Relaxed structures: P63/mmc Tl(0001) on P-31c Ti3O(0001)

9 cells of Tl(0001) on 4 of Ti3O(0001), with [1-210] along [11-20]; the film is strained by −2.3% and −2.3% in the plane and +2.8% along its normal. The learned potential PET-MAD placed the film on the substrate, for up to three pairs of terminations. DFT then relaxed up to 6 Å on each side of the interface, with the rest of the substrate held and the rest of the film rigid, and the same atoms of each slab alone.

The interface (O24Ti72Tl45), relaxed in r2SCAN+rVV10:
141
Lattice="10.2539 0 0 -5.127 8.8802 0 0 0 40.32" pbc="T T F"
O 2.557 1.48 6.936
O 7.684 1.48 6.936
O 2.559 4.439 6.937
O 7.686 4.439 6.937
O -0.006 5.92 6.936
O 5.121 5.92 6.936
O -0.005 8.879 6.937
O 5.122 8.879 6.937
Ti 3.449 0.066 7.883
Ti 8.576 0.066 7.883
Ti 0.888 1.416 7.884
Ti 6.015 1.416 7.884
Ti 3.342 2.962 7.882
Ti 8.469 2.962 7.882
Ti 0.886 4.506 7.883
Ti 6.013 4.506 7.883
Ti -1.675 5.856 7.884
Ti 3.452 5.856 7.884
Ti 0.779 7.402 7.882
Ti 5.905 7.402 7.882
Ti -0.831 1.481 10.148
Ti 4.296 1.481 10.148
Ti 1.696 2.976 10.145
Ti 6.823 2.976 10.145
Ti -0.865 4.416 10.145
Ti 4.262 4.416 10.145
Ti -3.394 5.921 10.148
Ti 1.732 5.921 10.148
Ti -0.867 7.416 10.145
Ti 4.26 7.416 10.145
Ti -3.429 8.856 10.145
Ti 1.698 8.856 10.145
O 0.001 2.959 11.384
O 5.127 2.959 11.384
O 2.562 4.439 11.377
O 7.689 4.439 11.377
O -2.563 7.399 11.384
O 2.564 7.399 11.384
O -0.002 8.879 11.377
O 5.125 8.879 11.377
Ti 0.827 1.482 12.637
Ti 5.953 1.482 12.637
Ti -1.693 2.983 12.637
Ti 3.434 2.983 12.637
Ti 0.866 4.415 12.637
Ti 5.993 4.415 12.637
Ti -1.737 5.923 12.637
Ti 3.39 5.923 12.637
Ti -4.257 7.423 12.637
Ti 0.87 7.423 12.637
Ti -1.697 8.855 12.637
Ti 3.43 8.855 12.637
Ti -0.872 4.471 14.849
Ti 1.691 5.89 14.848
Ti -0.818 7.399 14.848
Ti 1.696 0.02 14.857
Ti 6.827 0.029 14.853
Ti 4.259 1.456 14.853
Ti 9.387 1.458 14.856
Ti 1.738 2.952 14.853
Ti 6.864 2.96 14.853
Ti 4.258 4.463 14.853
Ti 6.816 5.9 14.852
Ti 4.297 7.4 14.857
O -0.001 0.001 16.114
O 2.569 1.479 16.104
O 7.688 1.486 16.104
O 2.553 4.438 16.104
O -2.561 4.452 16.103
O 0.001 5.921 16.104
O 5.123 5.918 16.104
O 0.008 8.875 16.104
Ti 3.443 0.022 17.347
Ti 8.514 2.974 17.347
Ti 3.424 5.889 17.349
Ti 8.558 0.052 17.371
Ti 0.892 1.445 17.37
Ti 5.991 1.443 17.368
Ti 3.378 2.973 17.365
Ti 0.845 4.446 17.358
Ti 6.011 4.469 17.362
Ti -1.701 5.925 17.357
Ti 0.855 7.394 17.355
Ti 5.928 7.388 17.376
Ti -0.802 1.533 19.534
Ti 4.21 1.528 19.54
Ti 6.83 2.898 19.531
Ti -0.92 4.469 19.535
Ti 4.337 4.473 19.527
Ti 1.712 5.864 19.529
Ti -0.801 7.439 19.523
Ti 4.196 7.423 19.546
Ti -3.404 8.818 19.537
Ti 1.692 2.967 19.605
Ti -3.416 5.938 19.603
Ti 1.712 8.874 19.605
Tl 8.406 0.996 22.132
Tl 1.638 1.122 22.134
Tl 0.025 3.93 22.149
Tl 3.271 3.977 22.129
Tl 6.756 4.082 22.129
Tl -1.853 6.937 22.12
Tl 1.635 7.037 22.125
Tl 5.162 0.985 22.159
Tl 5.163 6.912 22.162
Tl 3.402 0.016 24.826
Tl 10.24 0.012 24.84
Tl 5.11 2.971 24.835
Tl 8.529 2.975 24.823
Tl -0.025 5.932 24.814
Tl 3.401 5.938 24.828
Tl 6.827 0.008 24.929
Tl 1.699 2.97 24.93
Tl 6.823 5.929 24.925
Tl 0.382 1.75 27.822
Tl 3.8 1.75 27.822
Tl 7.218 1.75 27.822
Tl -1.327 4.71 27.822
Tl 2.091 4.71 27.822
Tl 5.509 4.71 27.822
Tl -3.036 7.67 27.822
Tl 0.382 7.67 27.822
Tl 3.8 7.67 27.822
Tl 2.096 0.762 30.662
Tl 5.514 0.762 30.662
Tl 8.932 0.762 30.662
Tl 0.387 3.722 30.662
Tl 3.805 3.722 30.662
Tl 7.223 3.722 30.662
Tl -1.322 6.682 30.662
Tl 2.096 6.682 30.662
Tl 5.514 6.682 30.662
Tl 0.384 1.751 33.504
Tl 3.801 1.751 33.504
Tl 7.22 1.751 33.504
Tl -1.325 4.711 33.504
Tl 2.093 4.711 33.504
Tl 5.511 4.711 33.504
Tl -3.035 7.671 33.504
Tl 0.384 7.671 33.504
Tl 3.801 7.671 33.504

The strained slab of P63/mmc Tl(0001) alone (Tl45), relaxed in r2SCAN+rVV10:
45
Lattice="10.2539 0 0 -5.127 8.8802 0 0 0 25.6" pbc="T T F"
Tl 1.663 1.011 7.099
Tl 5.081 1.016 7.1
Tl 8.498 1.009 7.099
Tl -0.049 3.969 7.1
Tl 3.366 3.975 7.104
Tl 6.787 3.972 7.103
Tl -1.761 6.932 7.101
Tl 1.653 6.934 7.103
Tl 5.075 6.93 7.101
Tl 3.33 0.054 9.942
Tl 6.744 0.057 9.946
Tl 10.164 0.057 9.941
Tl 1.617 3.014 9.946
Tl 5.034 3.018 9.944
Tl 8.451 3.014 9.943
Tl -0.093 5.971 9.943
Tl 3.325 5.978 9.945
Tl 6.743 5.977 9.947
Tl -0.029 1.982 12.818
Tl 3.389 1.982 12.818
Tl 6.807 1.982 12.818
Tl -1.738 4.942 12.818
Tl 1.68 4.942 12.818
Tl 5.098 4.942 12.818
Tl -3.447 7.902 12.818
Tl -0.029 7.902 12.818
Tl 3.389 7.902 12.818
Tl 1.685 0.994 15.658
Tl 5.103 0.994 15.658
Tl 8.521 0.994 15.658
Tl -0.024 3.954 15.658
Tl 3.394 3.954 15.658
Tl 6.812 3.954 15.658
Tl -1.733 6.914 15.658
Tl 1.685 6.914 15.658
Tl 5.103 6.914 15.658
Tl -0.028 1.982 18.499
Tl 3.391 1.982 18.499
Tl 6.809 1.982 18.499
Tl -1.736 4.942 18.499
Tl 1.682 4.942 18.499
Tl 5.1 4.942 18.499
Tl -3.446 7.903 18.499
Tl -0.028 7.903 18.499
Tl 3.39 7.903 18.499

The interface (O24Ti72Tl45), relaxed in r2SCAN+rVV10:
141
Lattice="10.2539 0 0 -5.127 8.8802 0 0 0 40.32" pbc="T T F"
O 5.123 0.002 6.607
O 10.25 0.002 6.607
O 2.559 4.442 6.607
O 7.686 4.442 6.607
Ti 3.476 0 7.61
Ti 8.603 0 7.61
Ti 0.823 1.426 7.615
Ti 5.95 1.426 7.615
Ti 3.38 3.015 7.612
Ti 8.507 3.015 7.612
Ti 0.913 4.44 7.61
Ti 6.04 4.44 7.61
Ti -1.74 5.866 7.615
Ti 3.386 5.866 7.615
Ti 0.817 7.455 7.612
Ti 5.944 7.455 7.612
Ti -0.832 1.477 9.82
Ti 4.295 1.477 9.82
Ti 1.698 2.977 9.819
Ti 6.825 2.977 9.819
Ti -0.869 4.414 9.821
Ti 4.258 4.414 9.821
Ti -3.395 5.917 9.82
Ti 1.732 5.917 9.82
Ti -0.866 7.417 9.819
Ti 4.261 7.417 9.819
Ti -3.432 8.854 9.821
Ti 1.695 8.854 9.821
O 5.124 -0.001 11.051
O 10.251 -0.001 11.051
O 0.001 2.958 11.06
O 5.128 2.958 11.06
O 2.561 4.439 11.051
O 7.688 4.439 11.051
O -2.563 7.399 11.06
O 2.564 7.399 11.06
Ti 0.827 1.482 12.312
Ti 5.953 1.482 12.312
Ti -1.693 2.983 12.312
Ti 3.434 2.983 12.312
Ti 0.866 4.415 12.312
Ti 5.993 4.415 12.312
Ti -1.737 5.923 12.312
Ti 3.39 5.923 12.312
Ti -4.257 7.423 12.312
Ti 0.87 7.423 12.312
Ti -1.697 8.855 12.312
Ti 3.43 8.855 12.312
Ti 1.697 0.025 14.53
Ti 6.824 0.025 14.53
Ti 4.257 1.457 14.53
Ti 9.383 1.457 14.53
Ti 1.737 2.958 14.53
Ti 6.864 2.958 14.53
Ti -0.866 4.465 14.53
Ti 4.261 4.465 14.53
Ti 1.693 5.897 14.53
Ti 6.82 5.897 14.53
Ti -0.827 7.398 14.53
Ti 4.3 7.398 14.53
O 5.127 0.001 15.784
O 10.252 0.002 15.779
O 2.566 1.483 15.781
O 7.687 1.482 15.783
O 2.563 4.441 15.783
O 7.689 4.44 15.785
O 0.001 5.92 15.784
O 5.129 5.917 15.781
Ti 3.429 0.024 17.037
Ti 8.552 0.021 17.034
Ti 0.869 1.457 17.038
Ti 3.388 2.965 17.048
Ti 8.512 2.96 17.049
Ti 0.868 4.458 17.043
Ti 5.993 4.459 17.046
Ti -1.693 5.897 17.045
Ti 3.434 5.894 17.043
Ti 0.827 7.402 17.049
Ti 5.952 7.402 17.034
Ti 5.993 1.453 17.053
Ti -0.82 1.52 19.231
Ti 4.283 1.538 19.248
Ti -0.819 4.394 19.245
Ti -3.394 5.97 19.24
Ti -0.903 7.413 19.241
Ti 4.214 7.413 19.217
Ti -3.386 8.827 19.231
Ti 1.654 2.947 19.25
Ti 6.775 2.948 19.256
Ti 4.306 4.403 19.254
Ti 1.734 5.965 19.251
Ti 1.739 8.839 19.257
O -0.005 2.956 20.22
O 5.112 2.967 20.23
O -2.557 7.407 20.216
O 2.571 7.394 20.216
Tl 8.009 1.281 21.845
Tl 7.516 4.425 21.772
Tl 0.002 5.886 21.774
Tl 4.94 0.157 21.857
Tl 2.715 4.271 21.908
Tl 5.204 6.636 21.871
Tl 1.706 1.115 21.991
Tl 2.435 7.37 23.211
Tl 5.282 2.961 23.409
Tl -0.301 3.184 23.557
Tl -2.377 7.131 23.587
Tl 0.644 0.336 25.045
Tl 2.477 3.397 25.116
Tl 4.612 5.974 25.068
Tl 4.222 0.496 25.242
Tl 7.624 0.969 25.168
Tl 0.439 6.104 25.212
Tl 7.567 4.414 25.339
Tl 0.827 2.513 27.999
Tl 4.245 2.513 27.999
Tl 7.663 2.513 27.999
Tl -0.882 5.473 27.999
Tl 2.536 5.473 27.999
Tl 5.954 5.473 27.999
Tl -2.591 8.433 27.999
Tl 0.827 8.433 27.999
Tl 4.245 8.433 27.999
Tl -0.877 1.524 30.839
Tl 2.541 1.524 30.839
Tl 5.959 1.524 30.839
Tl -2.586 4.484 30.839
Tl 0.832 4.484 30.839
Tl 4.25 4.484 30.839
Tl -4.295 7.444 30.839
Tl -0.877 7.444 30.839
Tl 2.541 7.444 30.839
Tl 0.829 2.513 33.68
Tl 4.247 2.513 33.68
Tl 7.665 2.513 33.68
Tl -0.88 5.473 33.68
Tl 2.538 5.473 33.68
Tl 5.956 5.473 33.68
Tl -2.589 8.433 33.68
Tl 0.829 8.433 33.68
Tl 4.247 8.433 33.68
